Relaxed structures: Fm-3m PbSe(110) on R-3c LaAlO3(11-20)

3 cells of PbSe(110) on 2 of LaAlO3(11-20), with [1-1-2] along [2-201]; the film is strained by +0.5% and +0.2% in the plane and −0.3% along its normal. The learned potential PET-MAD placed the film on the substrate, for up to three pairs of terminations. DFT then relaxed up to 6 Å on each side of the interface, with the rest of the substrate held and the rest of the film rigid, and the same atoms of each slab alone.

The strained slab of Fm-3m PbSe(110) alone (33 Pb and 33 Se atoms), relaxed in r2SCAN+rVV10:
66
Lattice="-0.0204 7.5582 0 -10.6788 0 0 0 0 34.56" pbc="T T F"
Se -0.754 1.37 6.548
Se -4.323 3.887 6.546
Se -7.89 6.407 6.545
Pb -6.265 1.128 6.582
Pb -9.83 3.649 6.587
Pb -2.717 6.165 6.586
Pb -9.71 0.027 8.483
Se -4.362 0.035 8.5
Pb -2.599 2.544 8.483
Se -7.927 2.551 8.5
Pb -6.166 5.066 8.48
Se -0.82 5.075 8.508
Pb -6.186 1.229 10.876
Se -0.754 1.365 10.877
Pb -9.751 3.748 10.875
Se -4.324 3.881 10.874
Pb -2.636 6.266 10.868
Se -7.888 6.4 10.878
Pb -9.691 0.043 12.953
Se -4.351 0.043 12.953
Se -7.918 2.563 12.953
Pb -2.578 2.563 12.953
Pb -6.145 5.082 12.953
Se -0.805 5.082 12.953
Pb -6.135 1.303 15.119
Se -0.795 1.303 15.119
Pb -9.701 3.822 15.119
Se -4.362 3.822 15.119
Se -7.928 6.342 15.119
Pb -2.588 6.342 15.119
Pb -9.691 0.043 17.286
Se -4.351 0.043 17.286
Se -7.918 2.563 17.286
Pb -2.578 2.563 17.286
Pb -6.145 5.082 17.286
Se -0.805 5.082 17.286
Pb -6.135 1.303 19.452
Se -0.795 1.303 19.452
Pb -9.701 3.822 19.452
Se -4.362 3.822 19.452
Se -7.928 6.342 19.452
Pb -2.588 6.342 19.452
Pb -9.691 0.043 21.618
Se -4.351 0.043 21.618
Se -7.918 2.563 21.618
Pb -2.578 2.563 21.618
Pb -6.145 5.082 21.618
Se -0.805 5.082 21.618
Pb -6.149 1.287 23.691
Se -0.781 1.324 23.686
Pb -9.716 3.806 23.691
Se -4.347 3.843 23.686
Pb -2.603 6.325 23.691
Se -7.914 6.362 23.686
Pb -9.698 0.042 26.084
Se -4.367 0.025 26.069
Se -7.933 2.544 26.069
Pb -2.586 2.561 26.084
Pb -6.153 5.08 26.084
Se -0.821 5.064 26.069
Se -0.86 1.216 28.015
Pb -6.039 1.446 27.986
Se -4.426 3.736 28.015
Pb -9.605 3.965 27.986
Se -7.993 6.255 28.015
Pb -2.493 6.485 27.986

The interface (28 Al, 28 La, 84 O, 33 Pb and 33 Se atoms), relaxed in r2SCAN+rVV10:
206
Lattice="-0.0204 7.5582 0 -10.6788 0 0 0 0 56" pbc="T T F"
O -8.99 0.021 7.223
O -3.65 0.021 7.223
O -7.043 3.759 7.225
O -1.704 3.759 7.225
O -5.355 5.668 8.119
O -0.015 5.668 8.119
La -8.014 1.893 8.209
La -2.674 1.893 8.209
La -8.025 5.67 8.164
La -2.686 5.67 8.164
O -10.682 1.89 8.252
O -5.343 1.89 8.252
Al -5.569 3.799 8.313
Al -0.229 3.799 8.313
Al -10.48 7.539 8.313
Al -5.141 7.539 8.313
O -9.275 3.832 9.378
O -3.936 3.832 9.378
O -6.774 7.505 9.373
O -1.435 7.505 9.373
O -6.558 3.844 9.803
O -1.219 3.844 9.803
O -9.491 7.489 9.801
O -4.151 7.489 9.801
O -8.014 1.889 10.811
O -2.675 1.889 10.811
Al -8.024 0.007 10.927
Al -2.685 0.007 10.927
La -5.345 1.892 10.933
La -0.006 1.892 10.933
Al -8.004 3.772 10.929
Al -2.665 3.772 10.929
La -5.355 5.67 10.947
La -0.016 5.67 10.947
O -8.023 5.67 11.033
O -2.683 5.67 11.033
O -6.634 0.082 12.221
O -1.295 0.082 12.221
O -9.393 3.697 12.224
O -4.053 3.697 12.224
O -9.291 0.105 12.331
O -3.952 0.105 12.331
O -6.736 3.671 12.33
O -1.396 3.671 12.33
O -5.355 5.669 13.455
O -0.015 5.669 13.455
Al -5.339 0 13.606
Al 0 0 13.606
La -8.014 1.89 13.606
La -2.675 1.89 13.606
Al -5.35 3.779 13.606
Al -0.01 3.779 13.606
La -8.024 5.669 13.606
La -2.685 5.669 13.606
O -5.345 1.89 13.756
O -0.005 1.89 13.756
O -6.76 3.885 14.868
O -1.42 3.885 14.868
O -9.289 7.452 14.868
O -3.95 7.452 14.868
O -9.43 3.885 15.018
O -4.09 3.885 15.018
O -6.619 7.452 15.018
O -1.28 7.452 15.018
O -8.014 1.89 16.13
O -2.675 1.89 16.13
Al -8.009 0 16.281
Al -2.67 0 16.281
La -5.345 1.89 16.281
La -0.005 1.89 16.281
Al -8.019 3.779 16.281
Al -2.68 3.779 16.281
La -5.355 5.669 16.281
La -0.015 5.669 16.281
O -8.024 5.669 16.431
O -2.685 5.669 16.431
O -9.419 0.106 17.543
O -4.08 0.106 17.543
O -6.609 3.673 17.543
O -1.27 3.673 17.543
O -6.75 0.106 17.693
O -1.41 0.106 17.693
O -9.279 3.673 17.693
O -3.939 3.673 17.693
O -5.355 5.669 18.805
O -0.015 5.669 18.805
Al -5.339 0 18.956
Al 0 0 18.956
La -8.014 1.89 18.956
La -2.675 1.89 18.956
Al -5.35 3.779 18.956
Al -0.01 3.779 18.956
La -8.024 5.669 18.956
La -2.685 5.669 18.956
O -5.345 1.89 19.106
O -0.005 1.89 19.106
O -3.962 3.892 20.241
O -6.74 7.455 20.229
O -9.324 3.88 20.25
O -6.652 3.858 20.333
O -1.399 7.437 20.261
O -9.403 7.474 20.334
O -1.308 3.871 20.364
O -4.063 7.479 20.365
O -8.024 1.888 21.511
La -10.668 1.907 21.625
La -5.362 1.873 21.619
O -2.655 1.891 21.556
Al -8.045 3.779 21.632
Al -2.705 3.801 21.649
La -5.344 5.659 21.637
La -0.03 5.668 21.649
Al -8.005 7.555 21.615
O -8.027 5.668 21.725
Al -2.674 7.538 21.665
O -2.702 5.669 21.809
O -6.527 0.055 22.754
O -1.242 0.092 22.821
O -9.491 3.735 22.798
O -4.134 3.65 22.776
O -9.261 0.073 23.133
O -6.778 3.691 23.138
O -3.898 0.065 23.265
O -1.447 3.762 23.256
Al -0.155 0.05 24.204
Al -5.189 3.724 24.213
O -5.368 5.62 24.198
La -8.008 5.672 24.246
La -2.654 1.924 24.331
Al -10.479 3.79 24.331
O -10.655 5.716 24.286
Al -5.562 7.553 24.293
O -10.644 1.906 24.401
La -8.016 1.863 24.427
O -5.413 1.874 24.441
La -2.729 5.645 24.549
O -7.091 7.461 25.28
O -3.793 3.733 25.359
O -8.959 3.892 25.375
O -1.475 7.545 25.513
Se -1.198 4.19 27.151
Pb -10.586 6.687 27.168
Se -4.63 6.827 27.162
Pb -6.952 3.998 27.378
Se -8.404 1.635 27.569
Pb -3.17 1.649 27.607
Pb -3.106 5.415 29.198
Pb -6.58 0.283 29.282
Se -8.377 5.406 29.349
Se -1.258 0.385 29.384
Pb -10.226 2.949 29.355
Se -4.927 2.963 29.378
Se -8.363 1.649 31.599
Pb -6.706 4.147 31.622
Se -1.288 4.216 31.641
Pb -10.238 6.643 31.648
Se -4.781 6.685 31.622
Pb -3.13 1.619 31.689
Pb -6.615 0.38 33.729
Se -1.276 0.38 33.729
Pb -10.182 2.899 33.729
Se -4.842 2.899 33.729
Se -8.409 5.418 33.729
Pb -3.069 5.418 33.729
Se -8.399 1.639 35.895
Pb -3.059 1.639 35.895
Pb -6.625 4.159 35.895
Se -1.286 4.159 35.895
Pb -10.192 6.678 35.895
Se -4.853 6.678 35.895
Pb -6.615 0.38 38.062
Se -1.276 0.38 38.062
Pb -10.182 2.899 38.062
Se -4.842 2.899 38.062
Se -8.409 5.418 38.062
Pb -3.069 5.418 38.062
Se -8.399 1.639 40.228
Pb -3.059 1.639 40.228
Pb -6.625 4.159 40.228
Se -1.286 4.159 40.228
Pb -10.192 6.678 40.228
Se -4.853 6.678 40.228
Pb -6.615 0.38 42.394
Se -1.276 0.38 42.394
Pb -10.182 2.899 42.394
Se -4.842 2.899 42.394
Se -8.409 5.418 42.394
Pb -3.069 5.418 42.394
Pb -3.074 1.623 44.467
Se -8.384 1.66 44.462
Pb -6.64 4.142 44.467
Se -1.272 4.179 44.462
Pb -10.207 6.662 44.467
Se -4.838 6.699 44.462
Se -1.291 0.361 46.845
Se -4.858 2.88 46.845
Se -8.424 5.4 46.845
Pb -6.623 0.378 46.859
Pb -10.189 2.897 46.859
Pb -3.077 5.417 46.859
Se -8.463 1.552 48.791
Pb -2.963 1.782 48.762
Se -1.351 4.072 48.791
Pb -6.53 4.302 48.762
Se -4.917 6.591 48.791
Pb -10.096 6.821 48.762

The interface (28 Al, 28 La, 84 O, 33 Pb and 33 Se atoms), relaxed in r2SCAN+rVV10:
206
Lattice="-0.0204 7.5582 0 -10.6788 0 0 0 0 56" pbc="T T F"
O -9.022 0.021 7.133
O -3.682 0.021 7.133
O -9.048 3.772 7.177
O -3.709 3.772 7.177
O -5.52 5.679 7.98
O -0.18 5.679 7.98
La -8.076 1.896 8.12
O -5.452 1.883 8.147
La -2.736 1.896 8.12
O -0.112 1.883 8.147
La -8.083 5.682 8.102
La -2.744 5.682 8.102
Al -10.54 3.81 8.247
Al -5.201 3.81 8.247
Al -10.53 7.535 8.225
Al -5.19 7.535 8.225
O -6.767 3.824 9.329
O -1.428 3.824 9.329
O -6.718 7.517 9.408
O -1.378 7.517 9.408
O -9.435 7.45 9.65
O -4.096 7.45 9.65
O -9.489 3.871 9.718
O -4.15 3.871 9.718
O -8.032 1.891 10.721
O -2.693 1.891 10.721
Al -8.014 0.006 10.845
Al -2.675 0.006 10.845
La -5.359 1.877 10.848
La -0.02 1.877 10.848
Al -8.011 3.773 10.844
Al -2.672 3.773 10.844
La -5.397 5.689 10.872
La -0.058 5.689 10.872
O -7.969 5.666 10.964
O -2.629 5.666 10.964
O -6.587 3.672 12.087
O -1.248 3.672 12.087
O -9.346 0.093 12.198
O -6.683 0.099 12.192
O -4.007 0.093 12.198
O -1.344 0.099 12.192
O -9.243 3.693 12.307
O -3.903 3.693 12.307
O -5.355 5.669 13.372
O -0.015 5.669 13.372
Al -5.339 0 13.522
Al 0 0 13.522
La -8.014 1.89 13.522
La -2.675 1.89 13.522
Al -5.35 3.779 13.522
Al -0.01 3.779 13.522
La -8.024 5.669 13.522
La -2.685 5.669 13.522
O -5.345 1.89 13.673
O -0.005 1.89 13.673
O -6.76 3.885 14.785
O -1.42 3.885 14.785
O -9.289 7.452 14.785
O -3.95 7.452 14.785
O -9.43 3.885 14.935
O -4.09 3.885 14.935
O -6.619 7.452 14.935
O -1.28 7.452 14.935
O -8.014 1.89 16.047
O -2.675 1.89 16.047
Al -8.009 0 16.197
Al -2.67 0 16.197
La -5.345 1.89 16.197
La -0.005 1.89 16.197
Al -8.019 3.779 16.197
Al -2.68 3.779 16.197
La -5.355 5.669 16.197
La -0.015 5.669 16.197
O -8.024 5.669 16.348
O -2.685 5.669 16.348
O -9.419 0.106 17.459
O -4.08 0.106 17.459
O -6.609 3.673 17.459
O -1.27 3.673 17.459
O -6.75 0.106 17.61
O -1.41 0.106 17.61
O -9.279 3.673 17.61
O -3.939 3.673 17.61
O -5.355 5.669 18.721
O -0.015 5.669 18.721
Al -5.339 0 18.872
Al 0 0 18.872
La -8.014 1.89 18.872
La -2.675 1.89 18.872
Al -5.35 3.779 18.872
Al -0.01 3.779 18.872
La -8.024 5.669 18.872
La -2.685 5.669 18.872
O -5.345 1.89 19.022
O -0.005 1.89 19.022
O -9.239 7.456 20.08
O -3.902 7.475 20.081
O -9.375 3.883 20.23
O -6.709 3.878 20.204
O -4.045 3.869 20.228
O -1.367 3.866 20.195
O -6.584 7.457 20.342
O -1.238 7.471 20.325
O -7.974 1.887 21.445
O -2.65 1.889 21.426
Al -2.674 0.008 21.532
La -0.06 1.905 21.525
Al -2.701 3.77 21.547
La -10.662 5.67 21.521
La -5.363 1.919 21.566
Al -8.02 3.793 21.569
La -5.403 5.628 21.572
O -2.672 5.67 21.626
Al -8.027 7.545 21.577
O -8.029 5.669 21.711
O -9.531 0.102 22.634
O -4.125 0.036 22.692
O -9.379 3.684 22.813
O -4.06 3.729 22.822
O -6.707 3.693 22.994
O -1.384 3.75 22.97
O -6.815 0.071 23.125
O -1.475 0.053 23.087
Al -10.544 0.052 24.121
Al -10.603 3.73 24.096
O -5.482 5.659 24.141
La -2.678 5.67 24.074
Al -5.255 7.538 24.106
O -0.1 5.685 24.199
O -5.342 1.863 24.31
O -0.203 1.884 24.293
La -8.023 1.955 24.259
Al -5.203 3.774 24.278
La -2.766 1.835 24.489
La -8.106 5.608 24.518
O -9.033 0.075 25.162
O -3.577 3.914 25.34
O -3.931 7.371 25.329
O -9.365 3.7 25.403
Se -6.423 3.873 26.672
Pb -4.182 5.673 27.148
Se -1.759 0.948 27.334
Pb -0.052 3.453 27.366
Pb -7.555 0.725 27.574
Se -9.231 6.024 27.719
Pb -3.642 2.072 29.261
Se -9.127 2.198 29.413
Se -5.646 7.268 29.431
Pb -7.423 4.709 29.452
Se -2.122 4.715 29.467
Pb -0.4 7.176 29.517
Se -2.208 1.047 31.599
Pb -3.887 5.844 31.626
Pb -7.35 0.905 31.74
Se -5.595 3.42 31.707
Pb -0.376 3.486 31.666
Se -9.169 5.963 31.712
Se -9.204 2.185 33.8
Pb -3.865 2.185 33.8
Pb -7.431 4.704 33.8
Se -2.092 4.704 33.8
Se -5.658 7.223 33.8
Pb -0.319 7.223 33.8
Pb -7.421 0.925 35.966
Se -2.082 0.925 35.966
Se -5.648 3.444 35.966
Pb -0.308 3.444 35.966
Se -9.214 5.964 35.966
Pb -3.875 5.964 35.966
Se -9.204 2.185 38.132
Pb -3.865 2.185 38.132
Pb -7.431 4.704 38.132
Se -2.092 4.704 38.132
Se -5.658 7.223 38.132
Pb -0.319 7.223 38.132
Pb -7.421 0.925 40.298
Se -2.082 0.925 40.298
Se -5.648 3.444 40.298
Pb -0.308 3.444 40.298
Se -9.214 5.964 40.298
Pb -3.875 5.964 40.298
Se -9.204 2.185 42.464
Pb -3.865 2.185 42.464
Pb -7.431 4.704 42.464
Se -2.092 4.704 42.464
Se -5.658 7.223 42.464
Pb -0.319 7.223 42.464
Pb -7.436 0.909 44.537
Se -2.067 0.946 44.533
Pb -0.323 3.428 44.537
Se -5.633 3.465 44.533
Pb -3.889 5.947 44.537
Se -9.2 5.984 44.533
Se -9.219 2.166 46.916
Pb -3.872 2.183 46.93
Pb -7.439 4.702 46.93
Se -2.107 4.685 46.916
Se -5.673 7.205 46.916
Pb -0.326 7.222 46.93
Pb -7.325 1.068 48.832
Pb -0.213 3.587 48.832
Pb -3.779 6.106 48.832
Se -2.146 0.838 48.861
Se -5.713 3.357 48.861
Se -9.279 5.877 48.861
